Relaxed structures from a DFT study of NH2 adsorbed on bare GaN(10-10)

They can include metastable forms and reference structures, such as a clean host or a free molecule. Learned potentials proposed many of the starting structures, and made any amorphous part.

A slab (Ga48H2N49, net moment 1 μB), relaxed in r2SCAN+rVV10 with the first 48 atoms held:
99
Lattice="10.8451 0 0 -4.9375 9.0948 0 0 0 26" pbc="T T F"
N 8.517 0.959 5
N 0.464 2.475 5
N 3.256 3.991 5
N 6.048 5.507 5
N -2.005 7.022 5
N 0.787 8.538 5
Ga 1.319 0.9 5.248
Ga 4.111 2.416 5.248
Ga 6.903 3.932 5.249
Ga -1.15 5.448 5.248
Ga 1.642 6.963 5.248
Ga 4.434 8.479 5.248
Ga 6.825 0.746 5.797
Ga -1.228 2.262 5.797
Ga 1.564 3.777 5.797
Ga 4.356 5.293 5.797
Ga -3.697 6.809 5.797
Ga -0.904 8.325 5.797
N 3.105 0.939 5.881
N 5.897 2.455 5.882
N -2.155 3.97 5.882
N 0.637 5.486 5.881
N 3.429 7.002 5.881
N -4.624 8.518 5.881
N 7.118 0.207 7.729
N -0.935 1.723 7.729
N 1.857 3.238 7.729
N 4.649 4.754 7.729
N -3.404 6.27 7.729
N -0.612 7.786 7.729
Ga -0.011 0.02 7.779
Ga 2.781 1.536 7.779
Ga 5.574 3.052 7.779
Ga -2.48 4.567 7.779
Ga 0.313 6.083 7.779
Ga 3.105 7.599 7.779
N 1.699 0.199 8.649
Ga 8.215 1.515 8.622
N 4.491 1.715 8.649
Ga 0.163 3.03 8.622
N 7.283 3.232 8.65
Ga 2.955 4.546 8.622
N -0.769 4.747 8.649
Ga 5.747 6.062 8.622
N 2.023 6.262 8.649
Ga -2.306 7.577 8.622
N 4.815 7.778 8.649
Ga 0.486 9.093 8.622
Ga 1.38 0.748 10.499
N 8.499 0.954 10.503
Ga 4.192 2.281 10.493
N 0.454 2.464 10.48
Ga 6.989 3.798 10.513
N 3.272 3.997 10.481
Ga -1.082 5.305 10.502
N 6.066 5.518 10.506
Ga 1.721 6.827 10.501
N -2.017 7.011 10.452
Ga 4.517 8.339 10.518
N 0.8 8.541 10.454
Ga 1.55 3.802 11.323
Ga -0.922 8.349 11.303
Ga 6.786 0.742 11.404
N 3.093 0.97 11.364
Ga 9.588 2.292 11.362
N 5.882 2.47 11.409
N -2.173 4.003 11.424
Ga 4.348 5.344 11.352
N 0.632 5.49 11.361
Ga -3.675 6.854 11.416
N 3.41 7.036 11.412
N -4.634 8.541 11.416
N -0.597 7.735 13.048
Ga 2.721 1.476 13.242
N 1.873 3.219 13.227
N 7.071 0.167 13.332
N 9.916 1.689 13.259
Ga 5.638 3.063 13.286
N 4.674 4.742 13.264
Ga 0.316 6.052 13.251
N -3.334 6.299 13.341
Ga 3.121 7.581 13.349
Ga -2.459 4.565 13.37
Ga -4.902 9.076 13.355
Ga 2.865 4.713 13.847
N 4.518 1.638 13.907
Ga 8.124 1.639 13.893
Ga 0.081 3.174 13.868
Ga 5.706 6.227 13.901
N -0.75 4.759 14.137
N 1.995 6.273 14.117
Ga -2.205 7.748 14.125
N 4.814 7.784 14.146
Ga 0.363 8.988 14.129
N 1.715 0.209 14.15
N 7.287 3.233 14.157
N -0.7 8.152 15.62
H -0.242 7.317 15.983
H -0.976 8.718 16.417

A slab (Ga48H2N49, net moment 1 μB), relaxed in r2SCAN+rVV10 with the first 48 atoms held:
99
Lattice="10.8451 0 0 -4.9375 9.0948 0 0 0 26" pbc="T T F"
N 8.517 0.959 5
N 0.464 2.475 5
N 3.256 3.991 5
N 6.048 5.507 5
N -2.005 7.022 5
N 0.787 8.538 5
Ga 1.319 0.9 5.248
Ga 4.111 2.416 5.248
Ga 6.903 3.932 5.249
Ga -1.15 5.448 5.248
Ga 1.642 6.963 5.248
Ga 4.434 8.479 5.248
Ga 6.825 0.746 5.797
Ga -1.228 2.262 5.797
Ga 1.564 3.777 5.797
Ga 4.356 5.293 5.797
Ga -3.697 6.809 5.797
Ga -0.904 8.325 5.797
N 3.105 0.939 5.881
N 5.897 2.455 5.882
N -2.155 3.97 5.882
N 0.637 5.486 5.881
N 3.429 7.002 5.881
N -4.624 8.518 5.881
N 7.118 0.207 7.729
N -0.935 1.723 7.729
N 1.857 3.238 7.729
N 4.649 4.754 7.729
N -3.404 6.27 7.729
N -0.612 7.786 7.729
Ga -0.011 0.02 7.779
Ga 2.781 1.536 7.779
Ga 5.574 3.052 7.779
Ga -2.48 4.567 7.779
Ga 0.313 6.083 7.779
Ga 3.105 7.599 7.779
N 1.699 0.199 8.649
Ga 8.215 1.515 8.622
N 4.491 1.715 8.649
Ga 0.163 3.03 8.622
N 7.283 3.232 8.65
Ga 2.955 4.546 8.622
N -0.769 4.747 8.649
Ga 5.747 6.062 8.622
N 2.023 6.262 8.649
Ga -2.306 7.577 8.622
N 4.815 7.778 8.649
Ga 0.486 9.093 8.622
Ga 1.395 0.76 10.495
N 8.516 0.954 10.481
Ga 4.197 2.276 10.502
N 0.466 2.475 10.482
Ga 6.976 3.795 10.51
N 3.262 3.99 10.484
Ga -1.074 5.308 10.507
N 6.051 5.512 10.478
Ga 1.718 6.827 10.509
N -2.003 7.02 10.47
Ga 4.505 8.331 10.502
N 0.778 8.537 10.483
Ga 9.593 2.299 11.339
Ga 1.547 3.82 11.341
Ga 6.801 0.775 11.35
N 3.089 0.958 11.389
N 5.882 2.481 11.407
N 8.675 3.995 11.397
Ga 4.349 5.33 11.357
N 0.623 5.515 11.399
Ga -3.69 6.834 11.376
N 3.415 7.028 11.405
Ga -0.933 8.33 11.385
N -4.631 8.543 11.386
N 7.131 0.181 13.248
N -0.92 1.695 13.242
N 1.875 3.215 13.245
N -3.385 6.261 13.214
N -0.623 7.764 13.245
Ga 2.848 1.542 13.267
Ga 5.592 3.026 13.345
Ga 8.365 4.554 13.327
N 4.668 4.736 13.258
Ga 0.323 6.074 13.331
Ga 3.122 7.567 13.342
Ga 5.857 9.06 13.267
Ga 0.076 3.189 13.848
N 1.74 0.129 13.907
Ga 5.336 0.121 13.874
Ga 8.132 1.661 13.872
Ga 2.88 4.701 13.878
Ga 5.708 6.205 13.902
N 4.493 1.712 14.14
N 7.286 3.235 14.13
N -0.774 4.754 14.117
N 2.017 6.267 14.135
N 4.818 7.776 14.138
Ga -2.309 7.542 14.241
N -2.359 6.999 16.007
H -1.708 6.245 16.196
H -2.23 7.716 16.709
